Relaxed point defects in Ga5As3Te3 (Pc)

Each is one defect in a periodic cell, named by the atoms that it adds and removes. Nearby atoms may have rearranged, and its site needn't be the most stable one. Unless it was free, the lattice is the bulk crystal's, which may come from another functional.

Ga in place of one Te atom (As18Ga31Te17, charge +1), relaxed in r2SCAN:
66
Lattice="9.419 0 -6.6508 0 12.3533 0 2.388 0 13.3482" pbc="T T T"
Ga 9.405 3.125 -6.61
Ga 9.363 7.002 -6.566
Te 6.094 0.988 -4.072
As 5.907 5.195 -4.139
As 9.436 7.209 -4.132
Te 9.324 3.008 -3.985
Ga 8.28 9.375 -3.695
Ga 4.776 3.187 -3.259
Ga 4.697 7.195 -3.303
Ga 8.212 5.295 -3.222
Te 8.159 0.987 -0.901
Te 8.171 9.449 -0.943
As 4.706 3.129 -0.791
As 1.198 5.097 -0.808
As 8.249 5.199 -0.772
As 4.74 7.143 -0.816
Te 4.855 11.316 -0.764
Te 1.088 9.306 -0.626
Te 0.918 0.692 -0.476
Ga 3.462 1.122 0.022
Ga 10.54 1.173 -0.019
Ga 7.092 3.157 -0.02
Ga 3.537 5.148 0.044
Ga 10.601 5.169 0.043
Ga 7.079 7.187 0.005
Ga 3.631 9.12 0.121
Ga 0.338 11.101 1.701
Te 6.974 11.357 2.337
As 3.568 5.217 2.534
As 10.656 5.19 2.537
As 7.134 7.191 2.494
As 10.61 9.219 2.515
Te 10.811 1.03 2.642
Te 3.853 1.119 2.634
Te 7.001 2.993 2.632
As 3.627 9.199 2.566
Ga 2.354 11.307 3.101
Ga 5.988 9.19 3.289
Ga 9.337 11.223 3.25
Ga 2.429 3.226 3.43
Ga 9.497 3.209 3.426
Ga 5.9 5.272 3.395
Ga 2.371 7.222 3.357
Ga 9.452 7.192 3.355
Te 5.793 0.987 5.748
Te 2.476 11.359 5.785
As 9.463 3.146 5.903
As 2.408 3.171 5.898
As 5.917 5.208 5.881
As 2.363 7.175 5.856
As 9.449 7.154 5.858
Te 5.755 9.388 5.918
Te 9.506 11.289 5.919
Ga 8.162 1.161 6.641
Ga 4.776 3.167 6.634
Ga 8.255 5.16 6.707
Ga 8.219 9.114 6.742
Ga 1.197 9.196 6.67
Ga 4.674 7.133 6.756
Te 4.596 11.419 9.057
As 4.73 7.213 9.246
As 8.245 9.203 9.194
Te 4.654 2.977 9.305
Ga 3.545 9.272 9.931
Ga 6.974 11.209 9.937
Ga 3.545 5.242 10.07

Ga in place of one Te atom (As18Ga31Te17, charge +3), loosely relaxed in r2SCAN:
66
Lattice="9.419 0 -6.6508 0 12.3533 0 2.388 0 13.3482" pbc="T T T"
Ga 9.409 3.208 -6.639
Ga 9.34 7.068 -6.583
As 5.915 5.2 -4.142
As 9.486 7.132 -4.123
As 5.834 9.224 -4.118
Te 6.089 1.026 -4.046
Te 9.339 2.927 -4.024
Ga 4.682 7.167 -3.284
Ga 4.768 3.223 -3.241
Ga 8.211 5.197 -3.222
Ga 8.022 8.787 -3.19
Te 8.148 0.99 -0.929
As 4.764 3.201 -0.779
As 1.198 5.174 -0.796
As 8.28 5.194 -0.765
As 4.746 7.141 -0.801
Te 1.123 9.31 -0.736
Te 8.114 9.453 -0.692
Te 4.886 11.323 -0.743
Ga 3.565 1.191 -0.043
Ga 10.516 1.179 -0.049
Ga 7.129 3.166 -0.005
Ga 3.528 5.171 0.061
Ga 7.043 7.103 0.107
Ga 3.638 9.127 0.095
Ga 0.353 11.481 0.941
As 3.573 5.2 2.545
As 3.539 9.234 2.536
As 10.656 9.205 2.544
Te 7.052 11.398 2.509
Te 3.668 0.999 2.584
Te 10.83 1.031 2.6
Te 6.955 2.958 2.628
As 10.617 5.181 2.551
As 7.081 7.19 2.565
Ga 2.085 11.232 2.991
Ga 5.946 9.233 3.33
Ga 9.464 11.217 3.311
Ga 2.419 3.225 3.442
Ga 9.462 3.178 3.423
Ga 5.89 5.233 3.434
Ga 2.414 7.207 3.398
Ga 9.435 7.201 3.358
Te 5.812 0.984 5.729
Te 2.357 11.327 5.656
As 2.413 3.16 5.902
As 9.46 3.161 5.898
As 5.918 5.185 5.901
As 2.398 7.161 5.878
As 9.448 7.163 5.86
Te 5.799 9.422 5.96
Te 9.645 11.328 6.092
Ga 8.16 1.206 6.684
Ga 4.777 3.145 6.654
Ga 1.202 5.159 6.71
Ga 8.253 5.165 6.711
Ga 1.231 9.154 6.715
Ga 4.724 7.137 6.753
Ga 8.286 9.113 6.773
Te 4.618 11.414 8.999
As 4.744 7.18 9.227
Te 4.655 2.99 9.322
Ga 3.606 9.25 9.876
Ga 6.971 11.27 9.974
Ga 3.516 5.245 10.082
Te 3.494 0.972 12.455

Ga in place of one Te atom (As18Ga31Te17, charge -1), relaxed in r2SCAN:
66
Lattice="9.419 0 -6.6508 0 12.3533 0 2.388 0 13.3482" pbc="T T T"
Ga 9.357 2.886 -6.348
Te 9.365 11.356 -4.339
Te 5.994 1.056 -4.159
As 5.9 5.221 -4.138
As 9.425 7.133 -4.108
As 5.921 9.203 -4.126
Ga 9.368 3.096 -3.872
Ga 8.309 9.193 -3.394
Ga 4.729 3.244 -3.262
Ga 8.244 5.126 -3.26
Ga 4.694 7.197 -3.313
Te 8.398 1.405 -1.557
As 4.757 3.159 -0.797
As 8.281 5.33 -0.789
As 4.711 7.165 -0.808
Te 1.081 9.335 -0.752
Te 4.911 11.352 -0.767
As 1.125 5.011 -0.684
Te 8.153 9.461 -0.747
Ga 3.432 1.151 -0.066
Ga 10.583 1.232 -0.133
Ga 7.158 3.277 -0.14
Ga 3.501 5.142 0.044
Ga 0.023 7.051 0.079
Ga 7.031 7.198 0.088
Ga 3.585 9.17 0.062
Te 6.977 11.343 2.401
Te 10.698 1.013 2.516
Te 6.996 2.941 2.502
As 3.543 5.127 2.537
As 7.098 7.167 2.548
As 3.567 9.167 2.535
Te 3.736 1.004 2.563
As 10.641 5.18 2.553
As 10.652 9.176 2.551
Ga 2.317 11.201 3.239
Ga 2.356 7.151 3.339
Ga 5.927 9.168 3.311
Ga 9.351 11.159 3.284
Ga 2.274 3.136 3.418
Ga 9.453 3.202 3.422
Ga 5.868 5.208 3.356
Ga 9.443 7.179 3.39
Te 5.758 1.027 5.67
As 5.965 5.199 5.839
As 2.399 7.174 5.849
As 9.482 3.131 5.88
As 2.483 3.217 5.898
As 9.493 7.155 5.885
Te 2.527 11.333 5.894
Te 9.598 11.34 5.924
Te 5.81 9.374 5.954
Ga 8.131 1.18 6.539
Ga 4.818 3.206 6.661
Ga 8.288 5.147 6.713
Ga 1.199 5.18 6.702
Ga 4.712 7.095 6.749
Ga 1.221 9.16 6.727
Ga 8.317 9.147 6.752
Te 4.64 11.324 9.034
As 4.734 7.111 9.234
Te 4.641 2.952 9.28
Ga 7.015 11.203 9.944
Ga 3.607 9.158 9.952
Ga 3.517 5.173 10.182
Te 3.493 0.999 12.274

Ga in place of one Te atom (As18Ga31Te17, charge -3), loosely relaxed in r2SCAN:
66
Lattice="9.419 0 -6.6508 0 12.3533 0 2.388 0 13.3482" pbc="T T T"
Ga 9.402 7.147 -6.622
As 9.447 7.17 -4.152
Te 9.445 11.302 -4.25
Te 6.023 1.024 -4.05
Te 9.33 2.957 -4.08
As 5.894 5.195 -4.144
As 5.883 9.224 -4.12
Ga 8.266 9.2 -3.379
Ga 8.234 5.231 -3.296
Ga 4.745 3.199 -3.247
Te 8.242 1.019 -0.951
As 4.764 3.168 -0.78
As 1.198 5.212 -0.838
As 8.281 5.199 -0.823
As 4.704 7.173 -0.821
Te 8.146 9.365 -0.753
Te 4.894 11.362 -0.621
Ga 7.168 3.149 -0.08
Ga 3.457 1.186 0.016
Ga 3.532 5.163 0.018
Ga 7.053 7.135 0.013
Ga 3.565 9.176 0.105
Te 6.989 11.324 2.387
As 3.544 5.184 2.515
As 10.625 5.183 2.526
As 7.108 7.14 2.49
As 10.588 9.17 2.51
Te 3.661 1.024 2.62
Te 10.736 1.022 2.631
Te 6.99 2.975 2.576
As 3.534 9.203 2.552
Ga 5.906 9.144 3.228
Ga 9.358 11.172 3.346
Ga 2.417 3.187 3.441
Ga 9.48 3.18 3.423
Ga 5.877 5.23 3.362
Ga 2.378 7.192 3.373
Ga 9.439 7.189 3.367
Ga 2.314 11.145 3.744
Te 5.8 1.034 5.699
As 5.938 5.231 5.838
As 2.368 3.151 5.906
As 9.472 3.168 5.898
As 2.34 7.209 5.866
As 9.459 7.17 5.869
Te 5.75 9.425 5.871
Te 9.586 11.333 6.014
Ga 2.882 11.345 6.154
Ga 1.324 0.892 6.532
Ga 4.744 3.224 6.578
Ga 1.378 9.447 6.627
Ga 8.161 1.168 6.667
Ga 1.215 5.182 6.662
Ga 8.274 5.175 6.707
Ga 4.661 7.144 6.682
Ga 8.238 9.154 6.76
Te 4.596 11.297 8.754
Te 4.646 2.994 9.228
As 4.745 7.181 9.16
Ga 3.528 9.205 9.87
Ga 3.531 5.251 10.037
Ga 7.084 7.215 10.028
Ga 6.881 11.207 10.038
Te 3.52 1.053 12.316
Te 3.474 9.408 12.525
Ga 2.436 3.183 13.278

Ga in place of one Te atom (As18Ga31Te17, charge +2, atomic moments summing to 0.6 μB), loosely relaxed in r2SCAN:
66
Lattice="9.419 0 -6.6508 0 12.3533 0 2.388 0 13.3482" pbc="T T T"
Ga 9.366 7.077 -6.612
Ga 9.505 11.463 -5.382
Te 6.103 1.011 -4.055
As 5.914 5.193 -4.141
As 9.496 7.14 -4.15
Te 9.343 2.962 -4.027
Ga 4.693 7.174 -3.285
Ga 8.092 8.895 -3.293
Ga 4.772 3.199 -3.245
Ga 8.213 5.221 -3.228
Te 8.181 0.999 -0.937
As 4.754 3.165 -0.78
As 1.212 5.165 -0.81
As 8.28 5.199 -0.773
As 4.739 7.161 -0.799
Te 8.147 9.454 -0.754
Te 4.866 11.326 -0.751
Te 1.096 9.352 -0.695
Ga 3.527 1.169 0.016
Ga 10.548 1.171 -0.017
Ga 0.014 3.185 -0.001
Ga 7.128 3.162 -0.015
Ga 3.546 5.161 0.05
Ga 7.051 7.123 0.077
Ga 3.61 9.14 0.122
Te 6.996 11.353 2.359
As 3.581 5.197 2.537
As 10.645 5.181 2.544
As 7.107 7.174 2.539
Te 3.743 1.046 2.635
Te 10.82 1.026 2.631
Te 6.98 2.949 2.624
As 3.558 9.229 2.563
As 10.639 9.204 2.552
Ga 2.102 11.263 3.081
Ga 9.376 11.217 3.247
Ga 5.948 9.198 3.293
Ga 2.435 3.216 3.434
Ga 9.481 3.189 3.426
Ga 5.902 5.227 3.414
Ga 2.425 7.208 3.384
Ga 9.448 7.186 3.357
Te 5.807 0.994 5.735
Te 2.438 11.341 5.762
As 2.416 3.165 5.9
As 9.474 3.156 5.902
As 5.925 5.199 5.89
As 2.389 7.17 5.872
As 9.454 7.154 5.858
Te 5.798 9.41 5.927
Te 9.55 11.327 5.946
Ga 4.78 3.162 6.646
Ga 8.16 1.194 6.667
Ga 1.206 5.165 6.704
Ga 8.26 5.158 6.709
Ga 4.714 7.146 6.746
Ga 8.275 9.12 6.735
Ga 1.246 9.175 6.728
Te 4.63 11.389 8.999
As 4.748 7.199 9.226
As 8.236 9.22 9.199
Te 4.656 2.974 9.313
Ga 3.585 9.252 9.928
Ga 6.977 11.253 9.969
Ga 3.547 5.241 10.069
Te 3.441 0.88 12.594

Ga in place of one Te atom (As18Ga31Te17, charge -2, atomic moments summing to 0.5 μB), loosely relaxed in r2SCAN:
66
Lattice="9.419 0 -6.6508 0 12.3533 0 2.388 0 13.3482" pbc="T T T"
Ga 9.397 7.149 -6.607
Te 9.476 11.331 -4.242
Te 6.022 1.02 -4.07
Te 9.326 2.958 -4.075
As 5.904 5.196 -4.14
As 9.443 7.181 -4.14
As 5.899 9.223 -4.122
Ga 8.303 9.231 -3.366
Ga 8.241 5.236 -3.28
Ga 4.703 7.211 -3.32
Ga 4.744 3.207 -3.249
Te 8.268 1.023 -0.931
As 4.767 3.165 -0.785
As 1.193 5.214 -0.825
As 8.28 5.199 -0.81
As 4.728 7.169 -0.826
Te 8.195 9.375 -0.734
Te 4.851 11.349 -0.749
Ga 7.163 3.148 -0.066
Ga 3.454 1.186 -0.016
Ga 3.538 5.165 0.017
Ga 7.07 7.143 0.027
Ga 3.575 9.159 0.079
Te 6.982 11.333 2.378
As 3.543 5.188 2.515
As 10.632 5.186 2.531
As 7.112 7.13 2.501
As 3.573 9.186 2.525
Te 3.707 1.042 2.591
Te 6.989 2.97 2.591
As 10.593 9.151 2.559
Te 10.744 1.04 2.652
Ga 5.935 9.141 3.229
Ga 9.355 11.183 3.307
Ga 2.414 3.187 3.431
Ga 9.472 3.199 3.432
Ga 5.873 5.225 3.371
Ga 2.373 7.201 3.368
Ga 9.429 7.171 3.388
Ga 2.41 11.162 3.597
Te 5.762 1.013 5.721
As 5.946 5.222 5.845
As 2.389 3.177 5.901
As 9.46 3.168 5.903
As 2.359 7.185 5.868
As 9.451 7.171 5.883
Te 5.758 9.396 5.869
Ga 2.579 11.343 6.041
Te 9.573 11.335 5.971
Ga 1.319 1.015 6.592
Ga 8.144 1.165 6.636
Ga 4.758 3.223 6.593
Ga 1.204 5.18 6.67
Ga 8.271 5.173 6.718
Ga 4.674 7.125 6.701
Ga 1.39 9.328 6.72
Ga 8.248 9.162 6.759
Te 4.542 11.302 8.816
Te 4.642 2.995 9.24
As 4.749 7.177 9.176
Ga 3.534 9.186 9.923
Ga 6.894 11.211 9.931
Ga 3.535 5.249 10.054
Te 3.504 1.044 12.333
Te 3.471 9.41 12.57
Ga 2.429 3.18 13.283

Te in place of one As atom (As35Ga60Te37, charge +1), relaxed in r2SCAN:
132
Lattice="4.7317 -12.3533 6.6818 4.7317 12.3533 6.6818 -16.4944 0 6.6353" pbc="T T T"
Te -0.098 -1.004 2.339
Te -0.123 2.959 2.536
Te -3.372 1.026 2.581
Ga -1.128 -3.173 3.259
Ga -4.81 -1.157 3.284
Ga 2.263 -1.171 3.274
Ga 2.374 -5.163 3.353
Te -1.327 1.017 5.604
Te -8.341 1.003 5.657
As -1.139 -7.165 5.836
As -4.691 -5.183 5.847
As 2.391 -5.201 5.85
As -1.176 5.201 5.822
As 2.394 -9.205 5.874
Te -8.34 -2.958 5.88
Te -1.27 -2.965 5.896
Te 2.553 -1.065 5.944
Te -11.591 -1.029 5.904
Te -4.526 -1.029 5.933
Te 2.391 3.122 5.877
As -4.698 3.153 5.86
As 2.393 7.206 5.851
Ga -13.035 1.144 6.556
Ga -5.979 1.146 6.609
Ga -9.37 3.173 6.562
Ga -2.325 3.177 6.604
Ga 1.199 -7.201 6.686
Ga -2.36 -5.23 6.699
Ga 4.722 -5.238 6.703
Ga -5.855 -3.193 6.727
Ga 1.214 -3.232 6.745
Ga 0.94 0.909 6.716
Ga -5.887 5.163 6.672
Ga -2.379 7.143 6.702
Ga 4.728 7.136 6.724
Ga 1.214 9.191 6.743
Ga 1.099 5.324 6.76
Te -9.513 -1.004 8.998
Te -2.429 -1.006 9.003
Te 4.643 -1.009 9.02
Te -2.432 11.347 9.002
As -9.378 -5.194 9.142
As -12.916 5.22 9.127
As -9.378 7.167 9.142
Te -2.449 -9.393 9.23
As -5.862 -7.166 9.168
As 1.207 -7.172 9.185
As -2.311 -5.191 9.163
As 4.764 -5.187 9.17
As -12.923 -3.159 9.176
As 1.22 -3.162 9.213
As -5.855 -3.147 9.192
Te -12.748 1.001 9.22
Te -9.512 2.957 9.202
Te -2.454 2.951 9.23
As -5.863 5.185 9.168
As 1.207 5.192 9.228
As -2.313 7.164 9.166
As 4.769 7.163 9.183
As -5.852 9.201 9.195
As 1.221 9.204 9.213
Te -5.7 1.023 9.26
Te 1.371 1.001 9.316
Te 4.64 2.95 9.271
Ga -14.094 3.188 9.809
Ga -10.537 -3.178 9.9
Ga -3.472 -3.17 9.918
Ga 3.604 -3.169 9.938
Ga -7.146 -1.153 9.945
Ga -3.47 9.188 9.925
Ga -7.026 -9.158 10.048
Ga -10.592 -7.129 10.002
Ga -3.532 -7.122 10.024
Ga 3.54 -7.109 10.03
Ga -7.045 -5.155 9.997
Ga 0.02 -5.163 10.024
Ga 7.09 -5.147 10.027
Ga -0.09 -1.189 9.994
Ga 7.006 -1.151 9.969
Ga -10.579 5.223 9.994
Ga -3.533 5.232 10.026
Ga -7.043 7.196 10.002
Ga 0.014 7.21 10.04
Ga 0.04 -9.159 10.072
Ga -7.021 3.194 10.055
Ga 0.027 3.188 10.085
Ga 7.146 3.191 10.094
Ga 3.558 5.235 10.054
Te -10.679 -11.361 12.325
Te -10.637 0.988 12.323
Te -3.604 1.006 12.333
Te 3.463 1.011 12.345
As -7.023 -9.197 12.518
As -10.551 -7.165 12.47
As -3.484 -7.16 12.49
As -7.025 -5.175 12.493
As 0.032 -5.183 12.52
Te -10.689 -2.973 12.537
As -7.017 3.157 12.525
As -10.514 5.232 12.468
As -3.478 5.191 12.491
As -7.012 7.18 12.5
Te -10.685 9.395 12.544
Te -3.614 -2.957 12.555
Te 3.456 -2.955 12.573
Te -6.844 -1.036 12.595
Te 0.207 -1.035 12.631
Te 7.287 -1.013 12.624
As 0.046 3.148 12.551
Ga -11.715 -9.187 13.207
Ga -8.211 -7.181 13.308
Ga -8.267 1.139 13.275
Ga -1.246 1.146 13.296
Ga 5.832 1.153 13.292
Ga -11.482 3.177 13.315
Ga -4.633 3.171 13.25
Ga 2.429 3.171 13.277
Ga -8.183 5.179 13.341
Ga -4.694 -5.225 13.355
Ga -8.195 -3.194 13.388
Ga -1.131 -3.198 13.412
Ga -1.149 5.16 13.353
Ga -4.684 7.129 13.358
Ga -8.191 9.159 13.387
Te -4.775 -1.005 15.671
As -8.198 5.186 15.838
As -8.192 -3.148 15.86
Te -8.03 1.021 15.929
Te -0.965 1.025 15.945
Te -4.786 2.953 15.886
Ga -5.806 -3.168 16.587
Ga -2.412 -1.155 16.618

As in place of one Te atom (As37Ga60Te35, charge -1), relaxed in r2SCAN:
132
Lattice="4.7317 -12.3533 6.6818 4.7317 12.3533 6.6818 -16.4944 0 6.6353" pbc="T T T"
Te -0.098 -0.987 2.347
Te -3.329 1.033 2.602
As -0.137 2.941 2.581
Ga -1.119 -3.163 3.246
Ga -4.791 -1.138 3.264
Ga 2.273 -1.134 3.282
Ga 2.162 3.2 3.324
Ga 2.365 -5.158 3.36
Te -8.339 1.01 5.662
Te -1.268 1.007 5.686
As -1.13 -7.163 5.83
As -4.687 -5.186 5.838
As 2.373 3.164 5.828
As -1.126 5.188 5.781
As 2.38 7.165 5.846
As 2.431 -9.195 5.912
As 2.393 -5.189 5.858
Te -8.343 -2.971 5.877
Te -1.27 -2.97 5.89
Te -11.61 -1.022 5.918
Te -4.532 -1.026 5.926
Te 2.539 -1.022 5.941
As -4.677 3.157 5.861
Ga -13.076 1.153 6.612
Ga -5.972 1.159 6.604
Ga 1.101 1.18 6.61
Ga -9.384 3.176 6.57
Ga -2.282 3.19 6.573
Ga 1.205 -7.205 6.702
Ga -2.353 -5.235 6.696
Ga 4.735 -5.237 6.721
Ga -5.852 -3.197 6.726
Ga 1.225 -3.198 6.737
Ga -5.878 5.161 6.669
Ga 1.187 5.15 6.682
Ga -2.341 7.101 6.675
Ga 4.712 7.124 6.707
Ga 1.221 9.158 6.733
Ga 4.788 -9.178 6.852
Te -9.517 -1.008 8.99
Te -2.435 -1.004 9.011
Te 4.64 -1.013 9.021
Te -2.435 11.35 9.013
Te -2.431 -9.389 9.224
As -5.863 -7.169 9.174
As 1.261 -7.174 9.195
As -9.393 -5.205 9.159
As -2.299 -5.196 9.165
As 4.754 -5.221 9.185
As -5.853 -3.151 9.197
As 1.223 -3.156 9.21
As -12.935 -3.148 9.181
Te -9.525 2.964 9.209
Te -2.438 2.972 9.217
Te 4.64 2.967 9.235
As -12.973 5.157 9.165
As -5.863 5.185 9.172
As 1.217 5.188 9.186
As -9.398 7.151 9.151
As -2.306 7.159 9.151
As 4.762 7.161 9.177
As -5.855 9.201 9.197
As 1.222 9.203 9.207
Te -5.708 1.028 9.261
Te 1.374 1.027 9.271
Te -12.824 1.061 9.259
Ga -10.549 -3.176 9.908
Ga -3.463 -3.176 9.92
Ga 3.615 -3.195 9.927
Ga -7.156 -1.154 9.942
Ga -3.465 9.177 9.917
Ga 3.66 -7.291 9.964
Ga -10.615 -7.136 10.049
Ga -3.525 -7.126 10.026
Ga -7.054 -5.159 10.008
Ga 0.048 -5.181 10.015
Ga 7.092 -5.169 10.018
Ga -0.067 -1.155 9.953
Ga 7.001 -1.154 9.98
Ga -10.642 5.222 10.01
Ga -3.527 5.233 10.024
Ga 3.548 5.227 10.045
Ga -7.059 7.192 10.004
Ga 0.027 7.194 10.018
Ga -7.033 -9.156 10.07
Ga 0.07 -9.146 10.066
Ga -7.036 3.198 10.061
Ga 0.053 3.198 10.073
Ga 7.128 3.199 10.124
Te -10.687 1.012 12.322
Te -3.608 1.009 12.344
Te -10.701 -11.29 12.35
Te 3.473 1.005 12.372
As -7.039 -9.199 12.54
As -10.577 -7.193 12.51
As -3.483 -7.161 12.495
As -7.036 -5.186 12.505
As 0.049 -5.188 12.518
Te -10.69 -2.959 12.542
As -7.031 3.153 12.533
As 0.047 3.154 12.545
As -10.563 5.189 12.479
As -3.484 5.194 12.494
As -7.035 7.166 12.505
Te -10.694 9.395 12.545
Te -3.61 -2.968 12.56
Te 3.458 -2.971 12.568
Te -6.876 -1.02 12.594
Te 0.201 -1.025 12.611
Te 7.281 -1.02 12.633
Ga -11.749 3.176 13.22
Ga -8.331 1.155 13.287
Ga -1.244 1.155 13.292
Ga 5.843 1.18 13.311
Ga -4.644 3.176 13.259
Ga 2.438 3.174 13.267
Ga -8.231 5.16 13.346
Ga -8.242 -7.184 13.354
Ga -4.706 -5.231 13.365
Ga -8.202 -3.195 13.391
Ga -1.118 -3.201 13.407
Ga -1.149 5.162 13.355
Ga -4.704 7.121 13.372
Ga -8.202 9.158 13.392
Te -4.779 -1.009 15.679
As -8.207 5.185 15.846
As -8.202 -3.151 15.862
Te -8.047 1.028 15.936
Te -0.974 1.028 15.947
Te -4.79 2.96 15.894
Ga -5.82 -3.176 16.587
Ga -2.419 -1.154 16.632
